Trigonal NaFeO6Cl from first principles

NaFeO6Cl was built from NaFeO6I (P312; itself a constructed crystal) by replacing I by Cl.

The geometry is from HSE06 (our DFT code, 420 eV cutoff) under symmetry constraints. Single-point runs followed with G0W0@r2SCAN (VASP). Values from r2SCAN (our DFT code) follow a separate relaxation.

Computing times, on virtual CPUs of a shared AMD EPYC server
Method | k-points | One run
HSE06 (our DFT code) | 6×6×5 | 75 s on 4 CPUs
r2SCAN (our DFT code) | 6×6×5 | 71 s on 1 CPU
SCAN (VASP) | 6×6×5 | not given
TASK (VASP) | 6×6×5 | not given
G0W0@r2SCAN (VASP) | 4×4×3 | not given
One run is the wall time to compute the 9-atom cell from scratch, at fixed geometry with those k-points, plus any analysis of its bands, orbitals and charges, which differs between methods.

The G0W0@r2SCAN k-mesh misses a band edge, which was reached by a step of 0.13 eV along the r2SCAN bands. Bulk NaFeO6Cl was computed with parallel spins. At its relaxed geometry under PBEsol, the lower of two antiparallel starts ends within 15 meV per magnetic atom, so the true order is left open.

The crystal is trigonal (P312). Its primitive cell in fractional coordinates:
a, b, c = 4.657, 4.657, 5.199 Å; α, β, γ = 90°, 90°, 120°
O 0.3958 0.0313 0.6847
O 0.9687 0.3645 0.6847
O 0.6355 0.6042 0.6847
O 0.9687 0.6042 0.3153
O 0.6355 0.0313 0.3153
O 0.3958 0.3645 0.3153
Na 0 0 0
Fe 0.3333 0.6667 0.5
Cl 0.6667 0.3333 0.5

At 0 K, HSE06 finds no imaginary vibration at the zone centre.

Property | HSE06 | G0W0@r2SCAN | r2SCAN
Band gap (eV) | 2.98 | 1.74 | 0.69
Formation energy (eV/atom) | −0.309 | n/a | −0.488
Spin moment per atom (μB) | 0.22 | n/a | 0.22
Volume per atom (Å³) | 10.85 | n/a | 10.84

The machine-learned potential MACE-MPA-0+D3(BJ) disagrees on the volume per atom, giving 11.80 Å³. TASK in the program GPAW has no result, as it didn't converge within the allowed steps. The hybrid sX-LDA in the program VASP has no result, as its spin state isn't that of the method which corrects for its k-mesh.